Computed properties of LaRhBiO6 (P312)

LaRhBiO6 was modelled from LaIrSbO6 (P312; itself a constructed crystal) by replacing Sb by Bi, then replacing Ir by Rh.

Method
Structure relaxed by r2SCAN in our DFT code. Also run on that structure: OFR2 (VASP). Relaxed separately: PBEsol (our DFT code) and the machine-learned potential MACE-MPA-0.

Computing times, on virtual CPUs of a shared Intel Xeon server
Method | k-points | One run
r2SCAN (our DFT code) | 6×6×6 | 2.4 min on 2 CPUs
PBEsol (our DFT code) | 6×6×6 | 2.6 min on 1 CPU
OFR2 (VASP) | 6×6×6 | not given
r2SCAN+rVV10 (our DFT code) | 6×6×6 | 2.1 min on 2 CPUs
HSE06 (our DFT code) | 6×6×6 | 3.8 min on 8 CPUs
MACE-MPA-0 | n/a | under 1 s on 1 CPU
PBEsol+DMFT (w2dynamics) | 8×8×8 | not given
One run is the wall time to compute the 9-atom cell from scratch, at fixed geometry with those k-points, plus any analysis of its bands, orbitals and charges, which differs between methods. DMFT's k-points and times are for primitive cells, which can have fewer atoms, and one run covers its bands and all the iterations of its loop.

r2SCAN tends to overstate a metal's moments. r2SCAN often misses the gap of magnetic compounds like this one. OFR2 is an orbital-free form of r2SCAN, made for metals, which takes the density's Laplacian in place of the kinetic energy density. The density of states is a broadened average over interpolated bands, and can be 20% or more from the value at the Fermi level itself. Bulk LaRhBiO6 was computed with parallel spins. At its relaxed geometry under PBEsol, the lower of two antiparallel starts ends about 20 meV per magnetic atom higher, and no other order was tried.

Properties
Property | r2SCAN | PBEsol | MACE-MPA-0 | OFR2
Formation energy (eV/atom) | −1.722 | −1.626 | −1.753 | n/a
Spin moment per atom (μB) | 0.11 | 0.11 | n/a | 0.11
Volume per atom (Å³) | 14.49 | 14.32 | 14.80 | n/a
Bulk modulus (GPa) | n/a | 130 | 115 | n/a
Density of states at E_F (states/eV per atom) | 0.38 | 0.52 | n/a | 0.46
Shear modulus (GPa) | n/a | 47 | 38 | n/a
Debye temperature from elasticity (K) | n/a | 355 | 321 | n/a
Highest phonon at Γ (cm⁻¹) | 647 | 640 | 571 | n/a

It has no band gap in r2SCAN, and the states at the Fermi level are mainly Rh d and O p. Dynamical mean-field theory (PBEsol+DMFT in w2dynamics; U = 4.5 eV and J = 0.67 eV on Rh d; a static U of 8 eV on O p; no 4f states) describes the paramagnet at 600 K. Such results depend on U and J, and some true Mott insulators stay metals. The paramagnet is a metal whose quasiparticles are damped, so its mass enhancement is rough. It has a mass enhancement of 2.1 and no large unscreened d moment.

Stability
At 0 K, r2SCAN finds no imaginary vibration at the zone centre.

Structure
Trigonal, P312 (No. 149), with a = 5.404 Å, c = 5.156 Å
O 6l (0.0224, 0.3711, 0.286)
Bi 1f (2/3, 1/3, 1/2)
La 1a (0, 0, 0)
Rh 1d (1/3, 2/3, 1/2)